Relaxed surfaces of Pt5ZrAl (P4/mmm)

Miller indices refer to the conventional cell with roughly a = 4.0 Å, c = 7.1 Å. A slab's termination, or an adsorbate's site, needn't be the most stable one. Unless it was free, the lattice is the bulk crystal's, which may come from another functional.

A (001) slab (4 Al, 20 Pt and 4 Zr atoms), relaxed in PBEsol:
28
Lattice="5.631 0 0 0 5.631 0 0 0 29.1213" pbc="T T F"
Al 0 0 7.817
Pt 1.469 1.469 9.058
Pt 4.162 1.469 9.058
Pt 1.469 4.162 9.058
Pt 4.162 4.162 9.058
Pt 0 0 10.97
Zr 2.816 0 11.041
Zr 0 2.816 11.041
Pt 2.816 2.816 11.074
Pt 1.399 1.399 13.033
Pt 4.232 1.399 13.033
Pt 1.399 4.232 13.033
Pt 4.232 4.232 13.033
Al 2.816 2.816 14.539
Al 0 0 14.582
Pt 1.416 1.416 16.088
Pt 4.215 1.416 16.088
Pt 1.416 4.215 16.088
Pt 4.215 4.215 16.088
Pt 0 0 18.048
Zr 2.816 0 18.08
Zr 0 2.816 18.08
Pt 2.816 2.816 18.152
Pt 1.346 1.346 20.064
Pt 4.285 1.346 20.064
Pt 1.346 4.285 20.064
Pt 4.285 4.285 20.064
Al 2.816 2.816 21.304

A (001) slab (2 Al, 10 Pt and 2 Zr atoms), relaxed in PBEsol with the first 7 atoms held:
14
Lattice="3.9817 0 0 0 3.9817 0 0 0 27.5929" pbc="T T F"
Pt 0 0 11.03
Zr 1.991 1.991 11.03
Pt 1.991 0 13.032
Pt 0 1.991 13.032
Al 0 0 14.561
Pt 1.991 0 16.089
Pt 0 1.991 16.089
Al 0 0 7.624
Pt 1.991 0 9.011
Pt 0 1.991 9.011
Pt 0 0 18.121
Zr 1.991 1.991 18.088
Pt 1.991 0 19.991
Pt 0 1.991 19.991

A (112) slab (5 Al, 25 Pt and 5 Zr atoms), relaxed in PBEsol:
35
Lattice="5.631 0 0 0 9.0311 0 0 0 24.1" pbc="T T F"
Pt 1.353 3.125 7.53
Pt 4.278 3.125 7.53
Al 2.816 0.978 7.627
Pt 0 5.493 7.583
Zr 2.816 5.535 7.752
Pt 1.391 7.913 7.844
Pt 4.24 7.913 7.844
Pt 1.406 1.286 9.686
Pt 4.225 1.286 9.686
Pt 2.816 3.72 9.827
Zr 0 3.757 9.81
Al 0 8.265 9.862
Pt 1.407 6.178 10.031
Pt 4.224 6.178 10.031
Pt 1.407 8.611 11.91
Pt 4.224 8.611 11.91
Pt 0 2.009 12.05
Zr 2.816 2.009 12.05
Al 2.816 6.525 12.05
Pt 1.407 4.438 12.191
Pt 4.224 4.438 12.191
Pt 1.407 6.872 14.069
Pt 4.224 6.872 14.069
Al 0 4.784 14.238
Zr 0 0.262 14.29
Pt 2.816 0.298 14.273
Pt 1.406 2.732 14.414
Pt 4.225 2.732 14.414
Pt 1.391 5.136 16.256
Pt 4.24 5.136 16.256
Zr 2.816 7.514 16.348
Al 2.816 3.04 16.473
Pt 0 7.557 16.517
Pt 1.353 0.894 16.57
Pt 4.278 0.894 16.57

A (113) slab (12 Al, 60 Pt and 12 Zr atoms), relaxed in PBEsol:
84
Lattice="5.631 0 0 0 22.0179 0 0 0 25.8345" pbc="T T F"
Al 0 2.596 7.687
Pt 1.492 4.527 7.779
Pt 4.139 4.527 7.779
Pt 1.394 15.452 7.898
Pt 4.237 15.452 7.898
Pt 0 17.702 8.347
Pt 2.816 6.794 8.354
Zr 0 6.767 8.524
Zr 2.816 17.729 8.576
Pt 1.421 9.065 9.089
Pt 4.21 9.065 9.089
Pt 1.383 19.992 9.079
Pt 4.248 19.992 9.079
Al 2.816 0.023 9.206
Al 0 11.134 9.255
Pt 1.44 2.106 9.556
Pt 4.191 2.106 9.556
Pt 1.447 13.193 9.581
Pt 4.184 13.193 9.581
Pt 0 4.489 10.159
Zr 2.816 4.543 10.156
Pt 2.816 15.503 10.228
Zr 0 15.557 10.203
Pt 1.411 6.869 10.864
Pt 4.22 6.869 10.864
Pt 1.4 17.882 10.92
Pt 4.231 17.882 10.92
Al 2.816 8.955 11.118
Al 0 19.973 11.145
Pt 1.416 -0.001 11.352
Pt 4.215 -0.001 11.352
Pt 1.411 11.016 11.352
Pt 4.22 11.016 11.352
Zr 0 2.349 12.017
Pt 2.816 2.361 12.013
Pt 0 13.353 12.001
Zr 2.816 13.354 12.027
Pt 1.405 4.706 12.622
Pt 4.226 4.706 12.622
Pt 1.409 15.715 12.662
Pt 4.222 15.715 12.662
Al 0 6.795 12.891
Al 2.816 17.799 12.943
Pt 1.407 8.879 13.173
Pt 4.224 8.879 13.173
Pt 1.411 19.888 13.213
Pt 4.22 19.888 13.213
Pt 0 0.215 13.821
Zr 2.816 0.228 13.818
Zr 0 11.24 13.807
Pt 2.816 11.241 13.834
Pt 1.4 2.578 14.483
Pt 4.231 2.578 14.483
Pt 1.405 13.578 14.482
Pt 4.226 13.578 14.482
Al 2.816 4.621 14.69
Al 0 15.639 14.716
Pt 1.415 6.712 14.914
Pt 4.216 6.712 14.914
Pt 1.405 17.725 14.97
Pt 4.226 17.725 14.97
Zr 2.816 9.037 15.632
Pt 0 9.091 15.606
Zr 0 20.051 15.679
Pt 2.816 20.106 15.676
Pt 1.375 0.47 16.279
Pt 4.256 0.47 16.279
Pt 1.369 11.401 16.254
Pt 4.262 11.401 16.254
Al 0 2.553 16.629
Al 2.816 13.461 16.579
Pt 1.394 15.529 16.745
Pt 4.237 15.529 16.745
Pt 1.433 4.602 16.756
Pt 4.198 4.602 16.756
Zr 0 6.865 17.259
Zr 2.816 17.827 17.311
Pt 2.816 6.892 17.488
Pt 0 17.8 17.481
Pt 1.421 9.142 17.937
Pt 4.21 9.142 17.937
Pt 1.324 20.067 18.055
Pt 4.307 20.067 18.055
Al 2.816 21.998 18.147

A (111) slab (8 Al, 40 Pt and 8 Zr atoms), relaxed in PBEsol:
56
Lattice="5.631 0 0 0 15.2027 0 0 0 25.461" pbc="T T F"
Al 0 2.966 8
Pt 1.459 1.047 8.1
Pt 4.172 1.047 8.1
Pt 1.445 9.028 8.512
Pt 4.186 9.028 8.512
Pt 2.816 13.946 8.73
Pt 0 6.709 8.849
Zr 0 14.031 8.818
Zr 2.816 6.763 8.977
Pt 1.419 4.393 9.345
Pt 4.212 4.393 9.345
Pt 1.478 11.69 9.329
Pt 4.153 11.69 9.329
Al 2.816 2.285 9.86
Al 0 9.912 10.298
Pt 1.42 0.255 10.734
Pt 4.211 0.255 10.734
Pt 1.41 7.952 11.041
Pt 4.221 7.952 11.041
Pt 0 13.023 11.326
Zr 2.816 13.057 11.332
Zr 0 5.573 11.418
Pt 2.816 5.562 11.478
Pt 1.43 3.13 11.869
Pt 4.201 3.13 11.869
Pt 1.416 10.74 12.148
Pt 4.215 10.74 12.148
Al 0 1.196 12.539
Al 2.816 8.792 12.922
Pt 1.4 14.451 13.313
Pt 4.231 14.451 13.313
Pt 1.386 6.859 13.592
Pt 4.245 6.859 13.592
Pt 0 4.426 13.983
Zr 2.816 4.416 14.043
Zr 0 12.134 14.129
Pt 2.816 12.168 14.135
Pt 1.406 2.037 14.42
Pt 4.225 2.037 14.42
Pt 1.396 9.733 14.727
Pt 4.235 9.733 14.727
Al 2.816 0.076 15.163
Al 0 7.703 15.601
Pt 1.396 5.596 16.116
Pt 4.235 5.596 16.116
Pt 1.337 13.501 16.132
Pt 4.294 13.501 16.132
Zr 0 3.226 16.484
Pt 2.816 3.279 16.612
Zr 2.816 11.16 16.643
Pt 0 11.245 16.73
Pt 1.37 0.96 16.949
Pt 4.261 0.96 16.949
Pt 1.356 8.942 17.361
Pt 4.275 8.942 17.361
Al 2.816 7.022 17.461
